Relaxed surfaces of Ru4Pt2Ga7 (I4/mmm)

Miller indices refer to the conventional cell with roughly a = 3.1 Å, c = 38.4 Å. A slab's termination, or an adsorbate's site, needn't be the most stable one. Unless it was free, the lattice is the bulk crystal's, which may come from another functional.

A (001) slab (7 Ga, 2 Pt and 4 Ru atoms), relaxed in RPBE:
13
Lattice="3.1404 0 0 0 3.1404 0 0 0 32.2082" pbc="T T F"
Ga 0 0 7.252
Ru 1.57 1.57 8.551
Ga 0 0 10.045
Pt 1.57 1.57 11.597
Ga 0 0 13.232
Ru 1.57 1.57 14.598
Ga 0 0 16.104
Ru 1.57 1.57 17.611
Ga 0 0 18.976
Pt 1.57 1.57 20.611
Ga 0 0 22.163
Ru 1.57 1.57 23.657
Ga 0 0 24.957

A (001) slab with CO added as an adsorbate (1 C, 28 Ga, 1 O, 8 Pt and 16 Ru atoms), relaxed in RPBE with the first 40 atoms held:
54
Lattice="6.2809 0 0 0 6.2809 0 0 0 32.2082" pbc="T T F"
Ga 0 0 6.002
Ga 3.14 0 6.002
Ga 0 3.14 6.002
Ga 3.14 3.14 6.002
Ru 1.57 1.57 7.301
Ru 4.711 1.57 7.301
Ru 1.57 4.711 7.301
Ru 4.711 4.711 7.301
Ga 0 0 8.795
Ga 3.14 0 8.795
Ga 0 3.14 8.795
Ga 3.14 3.14 8.795
Pt 1.57 1.57 10.347
Pt 4.711 1.57 10.347
Pt 1.57 4.711 10.347
Pt 4.711 4.711 10.347
Ga 0 0 11.982
Ga 3.14 0 11.982
Ga 0 3.14 11.982
Ga 3.14 3.14 11.982
Ru 1.57 1.57 13.348
Ru 4.711 1.57 13.348
Ru 1.57 4.711 13.348
Ru 4.711 4.711 13.348
Ga 0 0 14.854
Ga 3.14 0 14.854
Ga 0 3.14 14.854
Ga 3.14 3.14 14.854
Ru 1.57 1.57 16.361
Ru 4.711 1.57 16.361
Ru 1.57 4.711 16.361
Ru 4.711 4.711 16.361
Ga 0 0 17.726
Ga 3.14 0 17.726
Ga 0 3.14 17.726
Ga 3.14 3.14 17.726
Pt 1.57 1.57 19.361
Pt 4.711 1.57 19.361
Pt 1.57 4.711 19.361
Pt 4.711 4.711 19.361
Ga 0.053 0.053 20.951
Ga 3.087 0.053 20.951
Ga 0.053 3.087 20.951
Ga 3.087 3.087 20.951
Ru 4.711 1.57 22.347
Ru 1.57 4.711 22.347
Ru 4.711 4.711 22.37
Ga 3.253 3.253 23.797
Ga 6.168 3.253 23.797
Ga 3.253 6.168 23.797
Ga 6.168 6.168 23.797
Ru 1.57 1.57 24.233
C 1.57 1.57 26.09
O 1.57 1.57 27.258

A (001) slab (28 Ga, 8 Pt and 16 Ru atoms), relaxed in RPBE with the first 40 atoms held:
52
Lattice="6.2809 0 0 0 6.2809 0 0 0 32.2082" pbc="T T F"
Ga 0 0 6.002
Ga 3.14 0 6.002
Ga 0 3.14 6.002
Ga 3.14 3.14 6.002
Ru 1.57 1.57 7.301
Ru 4.711 1.57 7.301
Ru 1.57 4.711 7.301
Ru 4.711 4.711 7.301
Ga 0 0 8.795
Ga 3.14 0 8.795
Ga 0 3.14 8.795
Ga 3.14 3.14 8.795
Pt 1.57 1.57 10.347
Pt 4.711 1.57 10.347
Pt 1.57 4.711 10.347
Pt 4.711 4.711 10.347
Ga 0 0 11.982
Ga 3.14 0 11.982
Ga 0 3.14 11.982
Ga 3.14 3.14 11.982
Ru 1.57 1.57 13.348
Ru 4.711 1.57 13.348
Ru 1.57 4.711 13.348
Ru 4.711 4.711 13.348
Ga 0 0 14.854
Ga 3.14 0 14.854
Ga 0 3.14 14.854
Ga 3.14 3.14 14.854
Ru 1.57 1.57 16.361
Ru 4.711 1.57 16.361
Ru 1.57 4.711 16.361
Ru 4.711 4.711 16.361
Ga 0 0 17.726
Ga 3.14 0 17.726
Ga 0 3.14 17.726
Ga 3.14 3.14 17.726
Pt 1.57 1.57 19.361
Pt 4.711 1.57 19.361
Pt 1.57 4.711 19.361
Pt 4.711 4.711 19.361
Ga 0 0 20.919
Ga 3.141 0 20.919
Ga 0 3.141 20.919
Ga 3.141 3.141 20.919
Ru 1.57 1.57 22.41
Ru 4.711 1.57 22.407
Ru 1.57 4.711 22.407
Ru 4.711 4.711 22.408
Ga 0 0 23.712
Ga 3.14 0 23.712
Ga 0 3.14 23.712
Ga 3.14 3.14 23.712
